Relaxed point defects in NbTaC2 (I41/amd)

Each is one defect in a periodic cell, named by the atoms that it adds and removes. Nearby atoms may have rearranged, and its site needn't be the most stable one. Unless it was free, the lattice is the bulk crystal's, which may come from another functional.

O in place of one C atom (C39Nb20OTa20), relaxed in r2SCAN:
80
Lattice="-8.9424 4.4712 0 -4.4712 -8.9424 0 4.4712 0 8.9492" pbc="T T T"
Nb -8.942 -5.588 1.113
C -6.694 -5.6 1.099
Nb -4.467 -5.449 1.12
Ta -11.03 -3.357 1.115
Ta -6.76 -3.357 1.11
C -4.483 -3.353 1.136
Ta -2.236 -3.354 1.119
C -8.941 -3.337 1.146
Nb -4.471 -1.181 1.124
C -11.188 -1.13 1.1
Nb -8.942 -1.056 1.116
C -6.707 -1.118 1.097
C -2.226 -1.105 1.099
C -8.931 1.118 1.135
Ta -6.653 1.122 1.131
C -4.473 1.102 1.128
Ta -2.385 1.123 1.131
Nb -8.947 3.213 1.121
C -6.719 3.364 1.1
O -4.469 -7.823 1.178
Nb -6.681 -5.612 3.325
Nb -2.25 -5.619 3.333
C -11.19 -3.356 3.324
C -6.708 -3.358 3.345
C -2.237 -3.355 3.345
Nb -6.712 -1.118 3.347
Nb -2.216 -1.088 3.34
C -6.704 1.12 3.342
C -2.226 1.122 3.325
Nb -6.735 3.374 3.331
C -8.944 -5.593 3.377
C -4.468 -5.598 3.367
Ta -8.931 -3.361 3.411
Ta -0.005 -3.352 3.366
Ta -4.467 -3.349 3.365
C -8.944 -1.113 3.378
C -4.473 -1.12 3.382
C -0.002 -1.11 3.365
Ta -4.475 1.119 3.377
Ta -4.478 -7.826 3.477
Nb -2.236 -7.823 5.589
C -6.707 -5.59 5.612
Ta -4.471 -5.578 5.603
C -2.236 -5.582 5.613
Ta -0.003 -5.576 5.591
C -8.94 -3.353 5.574
C -4.467 -3.352 5.571
Nb -2.236 -3.351 5.595
C 0 -3.353 5.577
Nb -6.692 -3.347 5.599
C -6.704 -1.114 5.61
Ta -4.47 -1.12 5.592
C -2.237 -1.122 5.617
Ta 0.001 -1.13 5.595
C 2.235 -1.124 5.613
Nb -6.704 1.113 5.587
C -4.474 1.115 5.582
Nb -2.252 1.113 5.581
C -0.003 1.118 5.578
Ta -4.472 3.344 5.589
Nb -8.937 -3.354 7.674
C -4.471 -5.586 7.809
C 0.002 -5.601 7.823
Nb -4.473 -3.363 7.811
C -2.236 -3.352 7.844
Nb 0.012 -3.36 7.824
C 2.237 -3.352 7.843
Ta -6.724 -1.145 7.844
C -4.47 -1.117 7.805
Ta -2.232 -1.117 7.836
C 0 -1.119 7.808
Ta 2.25 -1.089 7.846
Nb -4.481 1.121 7.823
C -2.236 1.119 7.841
Nb -0.007 1.132 7.778
C -4.473 3.364 7.822
C -2.22 -7.824 7.863
Ta -6.733 -5.57 7.853
Ta -2.208 -5.609 7.853
C -6.72 -3.356 7.862
